Relaxed surfaces of YInF6 (P-6)

Miller indices refer to the conventional cell with roughly a = 5.7 Å, c = 3.5 Å. A slab's termination, or an adsorbate's site, needn't be the most stable one. Unless it was free, the lattice is the bulk crystal's, which may come from another functional.

A (10-10) slab (18 F, 3 In and 3 Y atoms), relaxed in r2SCAN+rVV10 with the first 8 atoms held:
24
Lattice="3.4914 0 0 0 5.7269 0 0 0 29.3446" pbc="T T F"
F 1.746 0.792 12.61
F 1.746 4.224 13.841
Y 0 0 13.887
F 0 2.247 14.221
F 1.746 0.711 15.212
In 1.746 2.863 15.541
F 0 4.315 15.666
F 0 2.029 16.735
F 1.746 3.431 7.66
F 1.746 1.285 8.859
Y 0 2.865 8.907
F 0 5.073 9.249
F 1.746 3.552 10.275
In 1.746 5.707 10.583
F 0 1.437 10.679
F 0 4.892 11.775
F 1.746 3.66 17.566
F 1.746 1.377 18.825
Y 0 2.887 18.844
F 0 5.137 19.148
F 1.746 3.599 20.176
In 1.746 5.725 20.501
F 0 1.553 20.656
F 0 5.124 21.668

A (10-11) slab (24 F, 4 In and 4 Y atoms), relaxed in r2SCAN+rVV10 with the first 12 atoms held:
32
Lattice="5.7269 0 0 2.8634 6.0653 0 0 0 26.3433" pbc="T T F"
F 2.153 0.58 11.295
In 5.727 0.311 11.484
Y 2.863 2.668 11.959
F 6.344 2.395 12.151
F 7.798 4.717 12.651
F 4.275 1.213 12.983
F 4.366 3.711 13.36
F 0.835 0.339 13.598
F 2.153 2.589 14.149
In 5.727 2.321 14.339
Y 2.863 4.677 14.814
F 6.344 4.405 15.006
F 7.267 5.515 7.711
F 3.182 2.438 7.799
F 4.75 4.835 8.123
In 2.851 4.327 8.747
Y 2.861 0.59 9.033
F 0.607 0.469 9.355
F 1.975 2.723 9.866
F 7.109 5.283 10.203
F 4.317 1.71 10.453
F 3.74 4.391 10.739
F 4.875 0.647 15.511
F 4.296 3.254 15.924
F 4.363 5.795 16.135
F 6.616 2.26 16.312
F 7.862 4.566 17.008
In 5.696 4.476 17.2
Y 5.738 0.714 17.611
F 3.66 0.254 18.029
F 5.579 2.805 18.472
F 4.199 5.34 18.562

A (11-20) slab (48 F, 8 In and 8 Y atoms), relaxed in r2SCAN+rVV10 with the first 22 atoms held:
64
Lattice="6.9828 0 0 0 9.9193 0 0 0 26.8445" pbc="T T F"
In 1.746 3.306 11.965
In 5.237 3.306 11.965
Y 0 6.613 11.965
Y 3.491 6.613 11.965
F 0 1.986 12.582
F 3.491 1.986 12.582
F 0 4.501 12.8
F 3.491 4.501 12.8
F 0 8.392 13.377
F 3.491 8.392 13.377
F 1.746 6.566 13.468
F 5.237 6.566 13.468
F 1.746 0.375 14.037
F 5.237 0.375 14.037
F 1.746 2.978 14.118
F 5.237 2.978 14.118
Y 0 1.653 14.828
Y 3.491 1.653 14.828
In 1.746 8.266 14.828
In 5.237 8.266 14.828
F 0 6.946 15.445
F 3.491 6.946 15.445
F 3.14 8.162 7.779
F 6.632 8.162 7.779
F 1.589 0.376 8.209
F 5.081 0.375 8.209
F 1.664 2.835 8.28
F 5.156 2.834 8.28
Y 3.401 1.728 9.072
Y 6.893 1.728 9.072
In 1.513 8.322 9.074
In 5.005 8.322 9.075
F 0.128 6.827 9.731
F 3.62 6.827 9.731
F 3.373 9.521 9.911
F 6.864 9.521 9.911
F 3.452 3.447 10.501
F 6.944 3.447 10.501
F 1.689 1.619 10.594
F 5.18 1.619 10.594
F 1.753 5.324 11.194
F 5.244 5.324 11.194
F 1.761 7.944 11.217
F 5.253 7.945 11.218
F 0 9.48 15.658
F 3.492 9.48 15.658
F 3.47 3.453 16.229
F 6.962 3.453 16.229
F 1.706 1.597 16.349
F 5.197 1.597 16.349
F 1.848 5.331 16.934
F 5.339 5.332 16.933
F 1.769 8.011 16.953
F 5.26 8.012 16.953
In 1.604 3.306 17.673
In 5.096 3.307 17.673
Y 0.082 6.646 17.746
Y 3.573 6.646 17.746
F 3.235 2.263 18.448
F 6.727 2.262 18.447
F 0.237 4.626 18.675
F 3.732 4.626 18.677
F 1.851 6.851 19.089
F 5.342 6.852 19.089

A (10-10) slab (30 F, 5 In and 5 Y atoms), relaxed in r2SCAN+rVV10 with the first 16 atoms held:
40
Lattice="3.4914 0 0 0 5.7269 0 0 0 39.2639" pbc="T T F"
F 1.746 0.711 15.212
In 1.746 2.863 15.541
F 0 4.315 15.666
F 0 2.029 16.735
F 1.746 3.655 17.569
F 1.746 1.361 18.8
Y 0 2.863 18.847
F 0 5.11 19.18
F 1.746 3.574 20.172
In 1.746 0 20.5
F 0 1.452 20.626
F 0 4.892 21.695
F 1.746 0.792 22.529
Y 0 0 23.807
F 1.746 4.224 23.76
F 0 2.247 24.14
F 1.746 3.42 7.658
F 1.746 1.28 8.859
Y 0 2.859 8.906
F 0 5.069 9.249
F 1.746 3.548 10.274
In 1.746 5.703 10.581
F 0 1.432 10.679
F 0 4.889 11.775
F 1.746 0.788 12.606
F 1.746 4.224 13.84
Y 0 0.001 13.887
F 0 2.247 14.221
F 1.746 0.71 25.132
In 1.746 2.863 25.46
F 0 4.315 25.585
F 0 2.033 26.659
F 1.746 3.661 27.486
F 1.746 1.381 28.749
Y 0 2.89 28.768
F 0 5.141 29.071
F 1.746 3.602 30.098
In 1.746 0.002 30.425
F 0 1.556 30.578
F 0 5.13 31.592
